Relaxed structures: I4/mmm Gd2BiO2(101) on P63mc AlN(11-20)

3 cells of Gd2BiO2(101) on 3 of AlN(11-20), with [11-1] along [1-101]; the film is strained by +0.9% and −3.0% in the plane and +1.8% along its normal. The learned potential PET-MAD placed the film on the substrate, for up to three pairs of terminations. DFT then relaxed up to 6 Å on each side of the interface, with the rest of the substrate held and the rest of the film rigid, and the same atoms of each slab alone.

The interface (72 Al, 12 Bi, 24 Gd, 72 N and 24 O atoms), relaxed in r2SCAN+rVV10:
204
Lattice="4.9718 5.3721 0 -9.9436 5.3721 0 0 0 46.08" pbc="T T F"
N -4.349 4.478 7.04
N 0.623 4.478 7.04
N -6.837 6.269 7.04
N -1.865 6.269 7.04
N 3.107 6.269 7.04
N -4.349 9.85 7.04
Al -0.103 0.734 7.211
Al -7.559 4.64 7.208
Al -2.587 4.64 7.208
Al 2.385 4.64 7.208
Al -5.074 6.106 7.211
Al -0.103 6.106 7.211
Al -2.484 1.804 8.523
Al -4.971 3.568 8.522
Al 0.001 3.568 8.522
Al -7.456 7.176 8.523
Al -2.484 7.176 8.523
Al -4.971 8.94 8.522
N 0.591 1.79 8.56
N -1.895 3.582 8.558
N 3.077 3.582 8.558
N -4.381 7.162 8.56
N 0.591 7.162 8.56
N -1.895 8.954 8.558
Al -0.009 0.891 10.135
Al -7.466 4.482 10.134
N -4.394 4.468 10.115
Al -2.494 4.482 10.134
N 0.577 4.468 10.115
Al 2.478 4.482 10.134
N -6.881 6.277 10.116
Al -4.981 6.263 10.135
N -1.909 6.277 10.116
Al -0.009 6.263 10.135
N 3.063 6.277 10.116
N -4.394 9.84 10.115
Al -2.494 1.794 11.67
N 0.582 1.79 11.668
Al -4.98 3.579 11.67
N -1.904 3.582 11.667
Al -0.009 3.579 11.67
N 3.068 3.582 11.667
Al -7.466 7.166 11.67
N -4.39 7.162 11.668
Al -2.494 7.166 11.67
N 0.582 7.162 11.668
Al -4.98 8.951 11.67
N -1.904 8.954 11.667
Al -0.008 0.895 13.216
Al -7.466 4.477 13.216
N -4.392 4.477 13.216
Al -2.494 4.477 13.216
N 0.58 4.477 13.216
Al 2.478 4.477 13.216
N -6.878 6.267 13.216
Al -4.98 6.267 13.216
N -1.906 6.267 13.216
Al -0.008 6.267 13.216
N 3.066 6.267 13.216
N -4.392 9.849 13.216
Al -2.494 1.791 14.767
N 0.58 1.791 14.767
Al -4.98 3.581 14.767
N -1.906 3.581 14.767
Al -0.008 3.581 14.767
N 3.066 3.581 14.767
Al -7.466 7.163 14.767
N -4.392 7.163 14.767
Al -2.494 7.163 14.767
N 0.58 7.163 14.767
Al -4.98 8.954 14.767
N -1.906 8.954 14.767
Al -0.008 0.895 16.318
Al -7.466 4.477 16.318
N -4.392 4.477 16.318
Al -2.494 4.477 16.318
N 0.58 4.477 16.318
Al 2.478 4.477 16.318
N -6.878 6.267 16.318
Al -4.98 6.267 16.318
N -1.906 6.267 16.318
Al -0.008 6.267 16.318
N 3.066 6.267 16.318
N -4.392 9.849 16.318
Al -2.494 1.791 17.869
N 0.58 1.791 17.869
Al -4.98 3.581 17.869
N -1.906 3.581 17.869
Al -0.008 3.581 17.869
N 3.066 3.581 17.869
Al -7.466 7.163 17.869
N -4.392 7.163 17.869
Al -2.494 7.163 17.869
N 0.58 7.163 17.869
Al -4.98 8.954 17.869
N -1.906 8.954 17.869
Al -0.007 0.89 19.416
Al -7.469 4.479 19.423
N -4.392 4.479 19.419
Al -2.496 4.476 19.42
N 0.589 4.483 19.408
Al 2.488 4.471 19.433
N -6.879 6.269 19.428
Al -4.982 6.268 19.432
N -1.903 6.266 19.413
Al -0.003 6.273 19.426
N 3.07 6.265 19.411
N -4.396 9.84 19.432
Al 0.004 3.587 20.937
Al -2.492 7.17 20.944
Al -2.492 1.79 20.952
N 0.583 1.784 20.964
Al -4.982 3.589 20.972
N -1.897 3.589 20.971
N 3.066 3.576 20.991
N -4.394 7.145 21.003
Al -7.461 7.158 20.991
N 0.586 7.174 20.972
Al -4.987 8.934 20.988
N -1.913 8.962 20.974
Al -0.021 0.853 22.499
Al -7.481 4.476 22.548
N -4.386 4.495 22.517
Al -2.498 4.516 22.535
N 0.62 4.51 22.49
N 3.073 6.239 22.483
N -1.859 6.279 22.491
Al 2.515 4.444 22.608
N -6.899 6.253 22.567
Al -5.001 6.258 22.598
Al 0.043 6.304 22.576
N -4.404 9.809 22.571
Al -0.134 3.479 23.775
Al -2.573 7.267 23.843
Al -2.446 1.883 23.936
N 0.494 1.815 24.003
Al -4.969 3.567 24.021
N -1.886 3.665 24.048
N -1.866 8.914 24.035
N 3.075 3.499 24.124
Al -7.585 7.179 24.07
N 0.657 7.214 24.085
Al -5.036 8.799 24.102
N -4.33 7.085 24.154
O -1.995 1.321 25.544
O -7.59 6.313 25.641
O -4.754 4.149 25.726
Gd -0.043 0.689 26.021
Gd -6.982 4.271 26.234
Gd -3.76 2.186 26.44
Gd -3.918 5.686 27.222
Gd -7.096 7.696 27.365
O 0.577 2.231 27.515
Gd -0.558 4.104 27.507
O -2.729 3.815 27.604
O -6.037 5.743 27.68
Bi -1.182 7.248 28.486
Bi -4.306 9.094 28.465
Bi 2.346 5.432 28.636
O -4.099 5.32 29.482
O -7.435 7.145 29.504
O -0.811 3.541 29.55
Gd 0.334 1.646 29.877
Gd -3.021 3.435 29.924
Gd -6.297 5.253 29.885
Gd -0.026 5.006 31.123
Gd -3.34 6.797 31.123
Gd -6.655 8.588 31.123
O 1.11 3.109 31.447
O -2.204 4.9 31.447
O -5.519 6.691 31.447
Bi -2.055 1.136 32.387
Bi -5.37 2.926 32.387
Bi -8.684 4.717 32.387
O -0.251 4.537 33.325
O -3.565 6.328 33.325
O -6.88 8.119 33.325
Gd 0.885 2.64 33.651
Gd -2.429 4.43 33.651
Gd -5.744 6.221 33.651
Gd 3.821 4.145 34.857
Gd 0.507 5.936 34.857
Gd -2.808 7.727 34.857
O 1.64 4.071 35.197
O -1.674 5.862 35.197
O -4.989 7.653 35.197
Bi -1.552 2.061 36.17
Bi -4.867 3.851 36.17
Bi -8.181 5.642 36.17
O 0.283 5.526 37.047
O -3.031 7.317 37.047
O -6.346 9.108 37.047
Gd 1.413 3.655 37.389
Gd -1.901 5.446 37.389
Gd -5.216 7.237 37.389
Gd 4.227 4.912 38.749
Gd 0.912 6.703 38.749
Gd -2.402 8.493 38.749
O 2.097 4.928 39.054
O -1.218 6.719 39.054
O -4.532 8.509 39.054
Bi -1.162 2.795 39.203
Bi -4.477 4.586 39.203
Bi -7.791 6.377 39.203

The strained slab of I4/mmm Gd2BiO2(101) alone (12 Bi, 24 Gd and 24 O atoms), relaxed in r2SCAN+rVV10:
60
Lattice="4.9718 5.3721 0 -9.9436 5.3721 0 0 0 26.88" pbc="T T F"
O -1.329 2.569 6.688
O -4.643 4.359 6.688
O -7.958 6.15 6.688
Gd -0.155 0.779 7.155
Gd -3.47 2.57 7.155
Gd -6.784 4.361 7.155
Gd -0.561 3.998 8.342
Gd -3.875 5.788 8.342
Gd -7.19 7.579 8.342
O 0.569 2.126 8.657
O -2.745 3.917 8.657
O -6.06 5.708 8.657
Bi 2.337 5.458 9.245
Bi -0.978 7.249 9.245
Bi -4.292 9.04 9.245
O -0.794 3.569 10.501
O -4.108 5.36 10.501
O -7.423 7.151 10.501
Gd 0.325 1.677 10.911
Gd -2.99 3.468 10.911
Gd -6.304 5.259 10.911
Gd -0.002 5.07 12.062
Gd -3.316 6.861 12.062
Gd -6.631 8.651 12.062
O 1.134 3.173 12.385
O -2.18 4.964 12.385
O -5.495 6.755 12.385
Bi -2.032 1.2 13.326
Bi -5.346 2.99 13.326
Bi -8.661 4.781 13.326
O -0.227 4.601 14.264
O -3.541 6.392 14.264
O -6.856 8.182 14.264
Gd 0.909 2.703 14.589
Gd -2.406 4.494 14.589
Gd -5.72 6.285 14.589
Gd 3.845 4.209 15.796
Gd 0.53 6 15.796
Gd -2.784 7.791 15.796
O 1.664 4.135 16.136
O -1.65 5.926 16.136
O -4.965 7.716 16.136
Bi -1.528 2.124 17.109
Bi -4.843 3.915 17.109
Bi -8.158 5.706 17.109
O 0.307 5.59 17.985
O -3.007 7.381 17.985
O -6.322 9.171 17.985
Gd 1.437 3.719 18.328
Gd -1.878 5.51 18.328
Gd -5.192 7.301 18.328
Gd 4.25 4.976 19.688
Gd 0.936 6.767 19.688
Gd -2.379 8.557 19.688
O 2.12 4.992 19.993
O -1.194 6.782 19.993
O -4.509 8.573 19.993
Bi -1.139 2.859 20.142
Bi -4.453 4.65 20.142
Bi -7.768 6.441 20.142

The interface (72 Al, 12 Bi, 24 Gd, 72 N and 24 O atoms), relaxed in r2SCAN+rVV10:
204
Lattice="4.9718 5.3721 0 -9.9436 5.3721 0 0 0 46.08" pbc="T T F"
N -4.349 4.478 6.825
N 0.623 4.478 6.825
N -6.837 6.269 6.824
N -1.865 6.269 6.824
N 3.107 6.269 6.824
N -4.349 9.85 6.825
Al -0.103 0.734 6.996
Al -7.559 4.64 6.993
Al -2.587 4.64 6.993
Al 2.385 4.64 6.993
Al -5.074 6.106 6.996
Al -0.103 6.106 6.996
Al -2.484 1.804 8.308
N 0.591 1.79 8.345
Al -4.971 3.568 8.307
N -1.895 3.582 8.343
Al 0.001 3.568 8.307
N 3.077 3.582 8.343
Al -7.456 7.176 8.308
N -4.381 7.162 8.345
Al -2.484 7.176 8.308
N 0.591 7.162 8.345
Al -4.971 8.94 8.307
N -1.895 8.954 8.343
Al -0.009 0.891 9.919
Al -7.466 4.482 9.919
N -4.394 4.468 9.9
Al -2.494 4.482 9.919
N 0.577 4.468 9.9
Al 2.478 4.482 9.919
N -6.881 6.277 9.9
Al -4.981 6.263 9.919
N -1.909 6.277 9.9
Al -0.009 6.263 9.919
N 3.063 6.277 9.9
N -4.394 9.84 9.9
Al -2.494 1.794 11.455
N 0.582 1.79 11.453
Al -4.98 3.579 11.454
N -1.904 3.582 11.452
Al -0.009 3.579 11.454
N 3.068 3.582 11.452
Al -7.466 7.166 11.455
N -4.39 7.162 11.453
Al -2.494 7.166 11.455
N 0.582 7.162 11.453
Al -4.98 8.951 11.454
N -1.904 8.954 11.452
Al -0.008 0.895 13.001
Al -7.466 4.477 13.001
N -4.392 4.477 13.001
Al -2.494 4.477 13.001
N 0.58 4.477 13.001
Al 2.478 4.477 13.001
N -6.878 6.267 13.001
Al -4.98 6.267 13.001
N -1.906 6.267 13.001
Al -0.008 6.267 13.001
N 3.066 6.267 13.001
N -4.392 9.849 13.001
Al -2.494 1.791 14.552
N 0.58 1.791 14.552
Al -4.98 3.581 14.552
N -1.906 3.581 14.552
Al -0.008 3.581 14.552
N 3.066 3.581 14.552
Al -7.466 7.163 14.552
N -4.392 7.163 14.552
Al -2.494 7.163 14.552
N 0.58 7.163 14.552
Al -4.98 8.954 14.552
N -1.906 8.954 14.552
Al -0.008 0.895 16.103
Al -7.466 4.477 16.103
N -4.392 4.477 16.103
Al -2.494 4.477 16.103
N 0.58 4.477 16.103
Al 2.478 4.477 16.103
N -6.878 6.267 16.103
Al -4.98 6.267 16.103
N -1.906 6.267 16.103
Al -0.008 6.267 16.103
N 3.066 6.267 16.103
N -4.392 9.849 16.103
Al -2.494 1.791 17.654
N 0.58 1.791 17.654
Al -4.98 3.581 17.654
N -1.906 3.581 17.654
Al -0.008 3.581 17.654
N 3.066 3.581 17.654
Al -7.466 7.163 17.654
N -4.392 7.163 17.654
Al -2.494 7.163 17.654
N 0.58 7.163 17.654
Al -4.98 8.954 17.654
N -1.906 8.954 17.654
Al -0.008 0.901 19.204
Al -7.463 4.482 19.204
N -4.395 4.47 19.213
Al -2.495 4.475 19.201
N 0.585 4.479 19.203
Al 2.478 4.477 19.209
N -6.885 6.274 19.219
Al -4.988 6.258 19.197
N -1.9 6.265 19.192
Al 0.001 6.272 19.22
N 3.068 6.269 19.219
N -4.39 9.852 19.203
N -1.898 3.59 20.749
N -4.404 7.14 20.744
Al -2.49 7.168 20.727
Al -4.986 8.932 20.723
N -1.914 8.958 20.749
Al -2.487 1.799 20.781
N 0.574 1.796 20.756
Al -4.977 3.568 20.775
Al -0.005 3.599 20.756
N 3.068 3.581 20.762
Al -7.474 7.157 20.793
N 0.6 7.164 20.771
N -1.829 6.3 22.249
Al -0.031 0.888 22.288
Al -7.473 4.436 22.333
N -4.376 4.455 22.34
Al -2.474 4.545 22.28
N 0.618 4.508 22.301
Al 2.476 4.477 22.334
Al -5.023 6.199 22.298
N -4.416 9.836 22.317
N -6.927 6.218 22.366
Al 0.077 6.313 22.392
N 3.069 6.279 22.378
Al -5.127 8.71 23.598
N -4.347 7.115 23.711
Al -2.539 7.204 23.688
N 0.458 1.763 23.833
N 3.007 3.405 23.776
Al 0 3.548 23.759
N -1.8 3.773 23.784
N -1.86 8.906 23.822
Al -2.377 2.029 23.874
Al -4.956 3.54 23.902
N 0.753 7.221 23.91
Al -7.625 7.023 23.954
O -7.738 6.044 25.564
O -1.869 1.903 25.714
Bi -1.835 5.492 25.734
Gd -0.161 0.54 25.764
O -4.856 3.85 25.757
Bi 1.966 4.139 25.935
Gd -7.052 3.988 26.08
Gd 0.923 7.109 26.317
Bi -4.775 7.859 26.292
Gd -1.047 3.208 27.686
Gd -4.239 5.024 27.738
O 0.202 1.334 27.818
Gd -7.477 7.015 27.781
O -3.242 3.063 28.007
O -6.463 5.036 27.989
Bi -1.419 6.599 28.917
Bi 1.667 4.89 29.045
Bi -4.681 8.457 29.283
O -1.259 2.767 29.893
O -4.555 4.566 29.938
O -7.879 6.407 29.925
Gd -0.121 0.895 30.158
Gd -3.466 2.652 30.23
Gd -6.758 4.495 30.19
Gd -0.51 4.199 31.541
Gd -3.824 5.99 31.541
Gd -7.139 7.781 31.541
O 0.626 2.302 31.865
O -2.688 4.093 31.865
O -6.003 5.884 31.865
Bi 2.432 5.701 32.806
Bi -0.883 7.492 32.806
Bi -4.197 9.282 32.806
O -0.735 3.73 33.744
O -4.05 5.521 33.744
O -7.364 7.312 33.744
Gd 0.401 1.833 34.069
Gd -2.913 3.623 34.069
Gd -6.228 5.414 34.069
Gd 0.055 5.192 35.178
Gd -3.259 6.983 35.178
Gd -6.574 8.774 35.178
O 1.194 3.337 35.603
O -2.12 5.128 35.603
O -5.434 6.918 35.603
Bi -1.931 1.464 36.871
Bi -5.245 3.254 36.871
Bi -8.56 5.045 36.871
O -0.169 4.779 37.435
O -3.483 6.57 37.435
O -6.798 8.361 37.435
Gd 0.977 2.938 37.731
Gd -2.338 4.729 37.731
Gd -5.652 6.519 37.731
Gd 3.855 4.304 38.917
Gd 0.541 6.094 38.917
Gd -2.774 7.885 38.917
O 1.737 4.348 39.389
O -1.578 6.139 39.389
O -4.892 7.93 39.389

The strained slab of I4/mmm Gd2BiO2(101) alone (12 Bi, 24 Gd and 24 O atoms), relaxed in r2SCAN+rVV10:
60
Lattice="4.9718 5.3721 0 -9.9436 5.3721 0 0 0 26.88" pbc="T T F"
Bi 1.583 4.048 6.608
Bi -1.75 5.859 6.635
Bi -5.107 7.665 6.61
O -1.68 1.979 6.791
O -4.995 3.765 6.794
O -8.306 5.55 6.794
Gd 4.465 5.553 7.068
Gd 1.145 7.336 7.077
Gd -2.17 9.12 7.08
Gd -1 3.246 8.502
Gd -4.313 5.037 8.501
Gd -7.629 6.819 8.506
O 0.105 1.325 8.841
O -3.208 3.119 8.841
O -6.521 4.905 8.843
Bi 1.934 4.79 9.724
Bi -1.368 6.576 9.737
Bi -4.683 8.364 9.728
O -1.253 2.775 10.728
O -4.566 4.567 10.727
O -7.882 6.355 10.73
Gd -0.139 0.873 11.02
Gd -3.452 2.666 11.021
Gd -6.766 4.455 11.022
Gd -0.5 4.202 12.292
Gd -3.814 5.992 12.292
Gd -7.129 7.783 12.292
O 0.636 2.305 12.616
O -2.678 4.095 12.616
O -5.993 5.886 12.616
Bi 2.442 5.703 13.556
Bi -0.872 7.494 13.556
Bi -4.187 9.284 13.556
O -0.725 3.732 14.495
O -4.039 5.523 14.495
O -7.354 7.314 14.495
Gd 0.411 1.835 14.82
Gd -2.903 3.626 14.82
Gd -6.218 5.416 14.82
Gd 0.065 5.194 15.929
Gd -3.249 6.985 15.929
Gd -6.564 8.776 15.929
O 1.205 3.339 16.354
O -2.11 5.13 16.354
O -5.424 6.92 16.354
Bi -1.921 1.466 17.622
Bi -5.235 3.256 17.622
Bi -8.55 5.047 17.622
O -0.159 4.782 18.186
O -3.473 6.572 18.186
O -6.787 8.363 18.186
Gd 0.987 2.94 18.482
Gd -2.328 4.731 18.482
Gd -5.642 6.522 18.482
Gd 3.865 4.306 19.668
Gd 0.551 6.096 19.668
Gd -2.764 7.887 19.668
O 1.747 4.351 20.14
O -1.567 6.141 20.14
O -4.882 7.932 20.14

The interface (72 Al, 12 Bi, 24 Gd, 72 N and 24 O atoms), relaxed in r2SCAN+rVV10:
204
Lattice="4.9718 5.3721 0 -9.9436 5.3721 0 0 0 46.08" pbc="T T F"
N -4.349 4.478 6.885
N 0.623 4.478 6.885
N -6.837 6.269 6.884
N -1.865 6.269 6.884
N 3.107 6.269 6.884
N -4.349 9.85 6.885
Al -0.103 0.734 7.056
Al -7.559 4.64 7.053
Al -2.587 4.64 7.053
Al 2.385 4.64 7.053
Al -5.074 6.106 7.056
Al -0.103 6.106 7.056
Al -2.484 1.804 8.368
N 0.591 1.79 8.405
Al -4.971 3.568 8.367
N -1.895 3.582 8.403
Al 0.001 3.568 8.367
N 3.077 3.582 8.403
Al -7.456 7.176 8.368
N -4.381 7.162 8.405
Al -2.484 7.176 8.368
N 0.591 7.162 8.405
Al -4.971 8.94 8.367
N -1.895 8.954 8.403
Al -0.009 0.891 9.979
Al -7.466 4.482 9.978
N -4.394 4.468 9.96
Al -2.494 4.482 9.978
N 0.577 4.468 9.96
Al 2.478 4.482 9.978
N -6.881 6.277 9.96
Al -4.981 6.263 9.979
N -1.909 6.277 9.96
Al -0.009 6.263 9.979
N 3.063 6.277 9.96
N -4.394 9.84 9.96
Al -2.494 1.794 11.515
N 0.582 1.79 11.513
Al -4.98 3.579 11.514
N -1.904 3.582 11.512
Al -0.009 3.579 11.514
N 3.068 3.582 11.512
Al -7.466 7.166 11.515
N -4.39 7.162 11.513
Al -2.494 7.166 11.515
N 0.582 7.162 11.513
Al -4.98 8.951 11.514
N -1.904 8.954 11.512
Al -0.008 0.895 13.061
Al -7.466 4.477 13.061
N -4.392 4.477 13.061
Al -2.494 4.477 13.061
N 0.58 4.477 13.061
Al 2.478 4.477 13.061
N -6.878 6.267 13.061
Al -4.98 6.267 13.061
N -1.906 6.267 13.061
Al -0.008 6.267 13.061
N 3.066 6.267 13.061
N -4.392 9.849 13.061
Al -2.494 1.791 14.612
N 0.58 1.791 14.612
Al -4.98 3.581 14.612
N -1.906 3.581 14.612
Al -0.008 3.581 14.612
N 3.066 3.581 14.612
Al -7.466 7.163 14.612
N -4.392 7.163 14.612
Al -2.494 7.163 14.612
N 0.58 7.163 14.612
Al -4.98 8.954 14.612
N -1.906 8.954 14.612
Al -0.008 0.895 16.163
Al -7.466 4.477 16.163
N -4.392 4.477 16.163
Al -2.494 4.477 16.163
N 0.58 4.477 16.163
Al 2.478 4.477 16.163
N -6.878 6.267 16.163
Al -4.98 6.267 16.163
N -1.906 6.267 16.163
Al -0.008 6.267 16.163
N 3.066 6.267 16.163
N -4.392 9.849 16.163
Al -2.494 1.791 17.714
N 0.58 1.791 17.714
Al -4.98 3.581 17.714
N -1.906 3.581 17.714
Al -0.008 3.581 17.714
N 3.066 3.581 17.714
Al -7.466 7.163 17.714
N -4.392 7.163 17.714
Al -2.494 7.163 17.714
N 0.58 7.163 17.714
Al -4.98 8.954 17.714
N -1.906 8.954 17.714
Al -0.006 0.894 19.264
Al -7.474 4.478 19.264
N -4.391 4.48 19.258
Al -2.494 4.473 19.265
N 0.584 4.476 19.265
Al 2.484 4.478 19.27
N -6.875 6.268 19.277
Al -4.978 6.272 19.275
N -1.906 6.264 19.258
Al -0.006 6.265 19.262
N 3.068 6.27 19.269
N -4.397 9.844 19.282
Al -2.497 1.796 20.82
N 0.596 1.794 20.801
Al -4.985 3.58 20.797
N -1.902 3.583 20.816
Al -0.002 3.583 20.815
N 3.07 3.595 20.827
Al -7.452 7.179 20.821
N -4.401 7.162 20.834
Al -2.506 7.16 20.792
N 0.575 7.158 20.804
N -1.915 8.958 20.815
Al -4.973 8.961 20.868
N -4.411 4.481 22.343
N -1.912 6.234 22.348
Al 0.021 0.902 22.354
Al -7.469 4.506 22.365
Al -2.53 4.451 22.379
N 0.596 4.486 22.38
Al 2.525 4.505 22.408
N -6.868 6.296 22.442
Al -4.967 6.278 22.436
Al -0.012 6.262 22.38
N 3.104 6.278 22.372
N -4.363 9.871 22.432
Al -2.603 7.268 23.698
N 0.648 1.897 23.819
Al -5.01 3.447 23.782
Al -0.112 3.584 23.838
Al -7.463 7.46 23.799
Al -2.599 1.706 23.883
N -1.953 3.518 23.893
N 3.202 3.714 23.916
N 0.571 7.131 23.864
N -4.364 7.164 23.941
N -1.895 8.922 23.852
Al -4.912 8.922 24.059
O -4.751 4.207 25.382
O -2.167 1.353 25.689
Gd -6.788 4.814 25.748
O -4.147 9.721 25.65
Gd -0.031 1.012 25.789
Gd -2.847 3.545 26.046
Bi 0.137 4.123 26.902
Bi -7.159 7.802 27.05
Bi -3.732 6.227 27.627
O -6.955 3.989 27.825
O -0.394 0.427 27.937
O -3.696 2.425 27.879
Gd 2.413 5.911 28.079
Gd -4.243 9.299 28.136
Gd -0.853 7.527 28.378
Gd 0.382 1.83 29.556
Gd -2.913 3.709 29.639
Gd -6.304 5.45 29.564
O -1.832 1.791 29.854
O -5.148 3.555 29.913
O -8.489 5.25 29.862
Bi 3.142 3.494 30.79
Bi 0.13 5.14 30.833
Bi -3.314 6.981 30.85
O 0.118 1.43 31.784
O -3.196 3.221 31.784
O -6.511 5.011 31.784
Gd -2.06 1.323 32.109
Gd -5.375 3.114 32.109
Gd -8.69 4.904 32.109
Gd 0.849 2.855 33.38
Gd -2.466 4.646 33.38
Gd -5.78 6.436 33.38
O -1.33 2.749 33.703
O -4.644 4.539 33.703
O -7.959 6.33 33.703
Bi 3.791 4.356 34.644
Bi 0.476 6.147 34.644
Bi -2.838 7.938 34.644
O 0.618 2.403 35.573
O -2.696 4.194 35.573
O -6.011 5.985 35.573
Gd -1.599 2.267 35.81
Gd -4.914 4.058 35.81
Gd -8.229 5.848 35.81
Gd 1.302 3.676 37.293
Gd -2.013 5.467 37.293
Gd -5.327 7.257 37.293
O -0.879 3.601 37.468
O -4.194 5.392 37.468
O -7.508 7.183 37.468
Bi 4.18 5.135 38.171
Bi 0.866 6.926 38.171
Bi -2.449 8.717 38.171
Gd -1.26 2.893 39.41
Gd -4.574 4.684 39.41
Gd -7.889 6.475 39.41
O 0.88 2.892 39.463
O -2.435 4.683 39.463
O -5.749 6.474 39.463

The strained slab of I4/mmm Gd2BiO2(101) alone (12 Bi, 24 Gd and 24 O atoms), relaxed in r2SCAN+rVV10:
60
Lattice="4.9718 5.3721 0 -9.9436 5.3721 0 0 0 26.88" pbc="T T F"
O -2.107 1.172 6.654
Gd 0.057 1.215 6.663
O -5.422 2.963 6.654
Gd -3.258 3.005 6.663
O -8.737 4.753 6.654
Gd -6.572 4.797 6.663
Bi -0.424 4.335 7.778
Bi -3.737 6.125 7.778
Bi -7.052 7.917 7.778
O -0.315 0.524 8.656
O -3.63 2.315 8.656
O -6.944 4.106 8.656
Gd 2.458 5.789 8.812
Gd -0.857 7.58 8.812
Gd -4.171 9.37 8.812
Gd 0.425 1.898 10.298
Gd -2.889 3.689 10.298
Gd -6.204 5.48 10.298
O -1.798 1.747 10.572
O -5.112 3.538 10.571
O -8.427 5.329 10.572
Bi 0.036 5.204 11.61
Bi -3.279 6.995 11.61
Bi -6.593 8.786 11.61
O 0.154 1.411 12.471
O -3.16 3.202 12.471
O -6.475 4.993 12.471
Gd -2.024 1.304 12.796
Gd -5.339 3.095 12.796
Gd -8.653 4.886 12.796
Gd 0.885 2.836 14.066
Gd -2.43 4.627 14.066
Gd -5.744 6.418 14.066
O -1.294 2.73 14.39
O -4.608 4.521 14.39
O -7.923 6.311 14.39
Bi 3.827 4.338 15.331
Bi 0.512 6.128 15.331
Bi -2.802 7.919 15.331
O 0.654 2.385 16.26
O -2.66 4.175 16.26
O -5.975 5.966 16.26
Gd -1.563 2.248 16.497
Gd -4.878 4.039 16.497
Gd -8.193 5.83 16.497
Gd 1.338 3.657 17.98
Gd -1.977 5.448 17.98
Gd -5.291 7.239 17.98
O -0.843 3.583 18.155
O -4.158 5.373 18.155
O -7.472 7.164 18.155
Bi 4.216 5.117 18.858
Bi 0.902 6.908 18.858
Bi -2.413 8.698 18.858
Gd -1.224 2.875 20.097
Gd -4.538 4.665 20.097
Gd -7.853 6.456 20.097
O 0.916 2.874 20.15
O -2.399 4.665 20.15
O -5.713 6.455 20.15
